Relaxed structures: amorphous Fe64B18P18

A learned potential made each cell by melting and quenching, and DFT then relaxed it at 0 K.

A cell of the glass, with its volume free (18 B, 64 Fe and 18 P atoms), relaxed in r2SCAN:
100
Lattice="10.2215 0 0 0 10.2215 0 0 0 10.2215" pbc="T T T"
Fe 1.368 1.49 0.103
Fe 7.66 3.306 0.141
Fe 1.596 9.183 0.063
Fe 3.878 0.087 0.2
B 5.96 9.877 0.309
Fe 2.01 4.333 0.513
Fe 9.696 5.247 0.605
P 10.027 7.661 0.63
Fe 9.351 9.798 0.617
P 3.397 2.31 0.784
P 10.144 3.063 0.861
Fe 7.9 7.161 1.212
P 8.058 1.325 1.34
Fe 5.381 8.251 1.315
B 5.307 4.828 1.703
Fe 3.747 6.176 1.731
B 5.353 0.026 1.909
P 1.001 0.066 1.903
Fe 5.892 2.906 2.028
Fe 7.323 9.599 2.003
Fe 7.424 4.948 2.125
B 5.934 6.44 2.084
Fe 1.374 6.807 2.072
Fe 3.091 8.847 2.164
Fe 1.349 2.24 2.534
Fe 3.959 1.132 2.61
Fe 8.699 2.942 2.596
Fe 3.532 3.715 2.581
Fe 0.524 4.509 2.734
P 9.222 6.283 2.885
Fe 9.723 8.577 3.061
B 4.925 7.397 3.207
Fe 6.646 1.198 3.526
Fe 7.034 7.536 3.498
P 2.59 5.428 3.607
B 1.455 8.261 3.639
B 7.01 3.46 3.721
Fe 5.651 5.199 3.806
Fe 5.174 9.406 3.833
Fe 1.888 10.193 3.91
B 2.765 1.925 4.053
B 10.14 2.876 4.073
Fe 3.174 7.438 4.225
P 7.981 9.527 4.201
Fe 4.652 2.89 4.524
Fe 8.808 4.594 4.474
Fe 0.669 6.468 4.5
B 3.821 0.615 4.581
B 1.043 1.708 4.63
Fe 1.871 3.664 4.715
Fe 8.352 2.235 5.114
Fe 9.974 0.193 5.413
P 7.311 6.364 5.406
Fe 5.257 7.426 5.505
Fe 3.98 5.212 5.637
Fe 6.725 4.138 5.704
P 6.154 1.966 5.844
Fe 1.276 8.618 5.764
P 0.375 4.833 6.02
Fe 9.024 7.991 6.029
Fe 3.772 9.342 6.019
Fe 7.366 0.149 6.101
Fe 2.468 1.268 6.083
Fe 0.115 2.63 6.369
P 3.044 3.364 6.542
P 2.962 7.119 6.457
B 5.722 9.158 6.63
B 5.825 5.664 6.707
B 9.049 1.167 7.046
Fe 8.58 5.346 6.981
Fe 0.887 6.6 7.18
Fe 5.054 3.642 7.314
Fe 6.873 7.517 7.431
Fe 5.399 0.853 7.641
Fe 7.802 2.854 7.598
Fe 0.867 0.427 7.846
B 6.788 9.567 7.943
Fe 8.797 9.556 7.924
P 3.302 0.158 7.98
Fe 4.508 6.412 8.053
P 0.386 8.414 8.229
Fe 2.58 8.389 8.244
Fe 2.751 4.692 8.292
P 1.293 2.701 8.411
Fe 0.283 4.627 8.357
Fe 6.672 4.898 8.474
Fe 3.405 2.219 8.725
Fe 5.041 8.819 8.827
Fe 8.964 6.818 8.899
B 8.613 4.597 8.994
Fe 9.433 1.855 9.063
P 5.867 2.606 9.118
Fe 7.228 0.807 9.473
Fe 7.331 8.57 9.732
Fe 1.486 6.516 9.755
B 3.507 5.779 9.86
Fe 4.591 4.099 10.176
B 7.693 5.489 10.212
Fe 5.734 6.303 10.176
P 3.55 7.781 10.22

A cell of the glass, with its volume free (18 B, 64 Fe and 18 P atoms), relaxed in r2SCAN:
100
Lattice="10.1758 0 0 0 10.1758 0 0 0 10.1758" pbc="T T T"
B 1.986 9.469 0.192
Fe 0.368 0.858 0.336
B 1.516 2.535 0.27
P 10.08 6.745 0.471
Fe 4.125 9.077 0.821
Fe 6.908 4.137 0.909
Fe 1.804 4.917 0.921
Fe 6.718 9.171 0.928
Fe 6.033 6.806 1.003
P 4.514 1.165 1.161
Fe 3.235 2.969 1.197
P 8.489 0.227 1.306
P 4.568 4.78 1.307
Fe 9.469 4.848 1.595
B 2.295 8.491 1.637
Fe 3.671 6.865 1.842
Fe 0.337 9.103 1.822
Fe 2.307 0.514 1.936
Fe 8.561 7.546 1.856
Fe 8.744 2.322 1.972
Fe 0.987 2.8 2.234
Fe 5.473 2.887 2.386
P 7.52 5.723 2.4
B 0.138 0.894 2.543
Fe 1.17 6.779 2.462
P 5.599 8.263 2.696
Fe 5.465 0.356 2.999
B 0.907 4.76 2.996
Fe 3.017 4.737 3.164
B 9.693 3.746 3.445
Fe 3.485 9.074 3.39
P 7.134 1.751 3.455
Fe 3.451 1.956 3.535
Fe 5.498 5.295 3.502
Fe 8.066 9.762 3.465
B 1.375 1.419 3.703
Fe 7.574 3.913 3.688
P 9.81 7.916 3.656
Fe 9.287 5.818 3.905
P 2.947 6.983 4.011
Fe 7.333 7.199 4.229
Fe 0.436 9.854 4.243
Fe 9.361 1.846 4.421
Fe 1.405 3.269 4.597
B 4.483 0.353 4.768
Fe 5.775 8.873 4.826
Fe 5.486 2.573 4.889
Fe 1.237 5.767 4.904
Fe 2.481 0.439 5.143
P 3.463 3.755 5.286
Fe 6.912 0.689 5.522
Fe 9.262 4.103 5.538
B 7.743 8.843 5.543
B 8.937 10.153 5.543
B 7.482 3.007 5.723
Fe 3.625 5.872 5.685
Fe 6.409 4.794 5.871
P 5.533 6.909 5.862
Fe 9.874 8.074 5.933
Fe 3.579 8.551 5.925
B 1.542 9.015 6.139
P 0.381 2.662 6.474
B 4.422 2.674 6.574
Fe 0.42 0.464 6.677
P 9.924 5.85 6.727
Fe 7.74 6.901 6.668
Fe 4.524 0.57 6.818
Fe 8.575 1.757 7.017
Fe 2.488 2.123 6.967
Fe 1.677 4.517 6.955
Fe 1.768 7.147 7.143
B 2.482 0.014 7.229
B 4.04 7.037 7.345
Fe 5.852 8.593 7.435
Fe 6.234 2.713 7.451
Fe 8.461 9.337 7.504
Fe 4.336 4.523 7.684
P 6.749 0.542 7.795
Fe 8.353 4.159 7.79
B 4.177 2.236 8.219
Fe 9.604 7.248 8.429
Fe 3.544 8.8 8.507
Fe 1.033 9.245 8.491
B 9.658 0.544 8.581
Fe 0.34 2.439 8.676
P 6.284 4.695 8.787
P 2.565 5.631 8.762
Fe 2.622 3.452 9.059
Fe 0.342 5.056 9.064
P 7.308 7.886 9.075
Fe 5.199 0.513 9.282
Fe 4.491 6.664 9.327
Fe 2.783 0.994 9.373
Fe 7.99 1.53 9.534
B 5.459 8.527 9.511
Fe 8.014 5.828 9.759
Fe 5.157 2.951 9.886
Fe 9.096 9.044 9.854
Fe 1.954 7.386 10.028
P 9.048 3.493 10.074

A cell of the glass, with its volume free (18 B, 64 Fe and 18 P atoms), relaxed in r2SCAN:
100
Lattice="10.1782 0 0 0 10.1782 0 0 0 10.1782" pbc="T T T"
B 0.789 1.692 0.055
Fe 3.844 3.453 0.162
Fe 8.532 9.426 0.302
Fe 6.395 0.362 0.561
Fe 5.889 7.671 0.604
Fe 1.412 6.438 0.913
P 5.587 4.392 1.268
Fe 3.421 8.249 1.328
Fe 1.137 8.88 1.318
Fe 3.763 0.761 1.419
P 2.213 4.395 1.355
Fe 3.914 5.805 1.416
Fe 7.608 5.17 1.539
B 7.98 0.789 1.729
Fe 1.901 2.211 1.705
Fe 10.103 0.68 1.756
P 8.042 7.34 1.82
Fe 6.76 2.54 1.869
Fe 10.153 4.028 1.873
B 8.836 2.296 2.096
P 5.132 9.304 2.08
Fe 7.163 9.199 2.634
Fe 3.89 3.395 2.733
Fe 5.903 6.963 2.904
Fe 9.429 8.796 2.989
P 1.078 7.543 3.078
Fe 9.587 6.023 3.284
P 3.638 7.013 3.273
Fe 5.443 0.964 3.357
Fe 8.376 3.756 3.435
Fe 1.943 5.345 3.431
Fe 0.298 2.219 3.53
Fe 5.813 4.583 3.533
P 3.032 1.43 3.63
B 7.563 5.692 3.562
Fe 1.598 9.85 3.629
Fe 8.168 1.189 3.696
B 0.126 4.226 4.115
B 9.882 0.341 4.278
P 6.853 2.734 4.645
B 3.879 4.508 4.56
Fe 2.023 3.329 4.712
Fe 8.044 7.34 4.662
Fe 5.757 8.54 4.8
P 7.976 9.46 4.78
B 6.411 6.253 4.856
Fe 4.565 2.583 5.146
Fe 2.106 7.24 5.057
Fe 3.832 0.187 5.344
Fe 4.452 6.54 5.34
Fe 10.169 8.604 5.421
Fe 6.448 0.671 5.592
Fe 1.166 1.032 5.636
Fe 8.094 4.933 5.568
Fe 9.49 2.825 5.696
B 2.089 9.211 5.684
Fe 5.653 4.552 5.88
Fe 0.45 5.234 5.943
B 3.638 8.435 6.02
Fe 8.845 0.575 6.365
Fe 3.032 4.706 6.511
B 1.274 3.281 6.629
P 9.056 6.84 6.592
Fe 2.934 2.026 6.829
Fe 6.951 2.678 6.905
Fe 6.616 6.86 6.945
Fe 5.325 9.035 7.086
P 4.955 1.145 7.183
P 1.856 6.573 7.289
P 0.567 9.734 7.266
B 4.823 5.446 7.46
Fe 2.814 9.771 7.743
P 6.877 4.73 7.816
Fe 3.969 7.19 7.778
B 8.518 1.953 7.949
Fe 9.19 3.894 7.92
B 1.222 4.554 7.855
Fe 0.528 1.85 8.025
Fe 4.673 3.352 8.029
Fe 8.926 8.574 8.014
Fe 6.959 0.478 8.285
B 2.419 3.34 8.26
B 9.051 0.418 8.503
Fe 0.141 6.065 8.621
P 6.737 8.361 8.782
Fe 2.916 5.325 9.062
Fe 2.193 7.88 9.267
Fe 2.716 1.498 9.397
Fe 0.652 10 9.448
Fe 5.478 5.57 9.458
Fe 4.568 9.326 9.476
Fe 6.838 3.244 9.607
P 5.026 1.675 9.749
Fe 8.087 6.785 9.739
Fe 0.979 3.704 9.797
B 4.025 7.052 9.918
P 10.09 7.849 9.879
Fe 8.843 1.836 10.108
P 9.021 4.625 10.05
B 2.585 9.717 10.135

A cell of the glass, with its volume free (18 B, 64 Fe and 18 P atoms), relaxed in r2SCAN:
100
Lattice="10.2568 0 0 0 10.2568 0 0 0 10.2568" pbc="T T T"
P 8.863 0.827 0.158
B 5.085 4.919 0.182
Fe 2.826 7.852 0.223
P 0.871 8.976 0.202
Fe 8.853 8.772 0.414
Fe 4.556 9.862 0.524
Fe 0.874 4.249 0.737
P 5.852 1.296 0.867
P 3.065 1.418 0.878
Fe 6.925 5.522 0.854
B 8.589 6.806 1.018
Fe 9.535 2.568 1.248
P 2.363 5.873 1.207
Fe 3.309 3.714 1.305
B 7.805 3.761 1.42
Fe 0.462 7.103 1.47
Fe 5.696 3.47 1.555
Fe 6.787 7.82 1.878
Fe 2.275 9.728 1.92
P 4.354 8.298 1.973
Fe 4.665 5.859 2.053
Fe 10.04 10.124 2.058
Fe 9.273 5.242 2.179
Fe 1.43 1.963 2.306
Fe 7.265 1.821 2.512
Fe 4.34 1.689 2.746
Fe 5.897 9.908 2.81
B 8.624 3.399 2.911
B 0.182 3.49 2.889
Fe 2.626 7.37 2.911
Fe 9.038 7.972 2.864
B 7.93 9.879 2.921
Fe 1.969 4.622 3.249
B 0.882 8.453 3.194
Fe 6.909 4.713 3.322
P 4.444 3.956 3.44
Fe 9.367 1.64 3.793
Fe 5.058 7.512 3.941
Fe 0.543 6.446 4.068
Fe 3.527 9.699 4.094
Fe 1.021 0.036 4.211
B 9.132 9.856 4.166
B 5.232 0.8 4.336
B 7.76 2.948 4.353
P 8.442 6.337 4.438
Fe 7.376 8.473 4.531
Fe 9.5 4.244 4.57
Fe 1.114 2.635 4.668
B 1.843 8.294 4.722
Fe 5.783 2.795 4.849
P 2.884 6.423 4.834
Fe 7.223 0.632 4.884
B 5.485 9.367 5.008
P 2.69 1.221 5.175
Fe 9.956 8.319 5.286
Fe 1.677 4.742 5.85
B 5.869 7.7 5.799
Fe 3.623 3.214 5.932
Fe 7.314 4.709 5.86
Fe 3.861 8.336 6.123
Fe 9.706 0.528 6.153
Fe 8.329 2.582 6.216
B 5.801 6.071 6.248
Fe 4.608 0.697 6.307
B 5.298 4.46 6.299
Fe 9.811 5.834 6.305
B 8.342 9.191 6.361
Fe 1.861 9.669 6.53
P 0.037 3.318 6.56
Fe 1.556 7.208 6.576
Fe 7.762 7.107 6.724
Fe 3.735 5.745 6.844
Fe 6.386 9.287 6.961
P 7.213 1.042 7.116
Fe 1.797 2.034 7.234
Fe 5.896 2.797 7.373
B 2.611 4.076 7.642
Fe 9.892 8.39 7.688
B 4.355 4.074 7.806
Fe 5.369 7.327 7.856
P 7.837 3.723 8.089
P 0.392 0.241 8.203
P 3.797 1.425 8.304
P 2.977 7.347 8.294
Fe 0.742 4.585 8.364
P 9.467 6.348 8.413
Fe 4.041 9.345 8.441
Fe 6.089 5.191 8.461
Fe 8.281 9.995 8.535
Fe 5.848 0.798 8.866
Fe 9.907 2.407 8.864
Fe 3.342 5.268 9.401
Fe 7.602 7.128 9.382
P 6.264 8.946 9.355
Fe 2.175 0.24 9.475
Fe 2.331 2.866 9.459
Fe 4.873 3.058 9.585
Fe 8.897 4.732 9.939
Fe 7.389 2.489 9.999
Fe 5.111 7.079 10.221
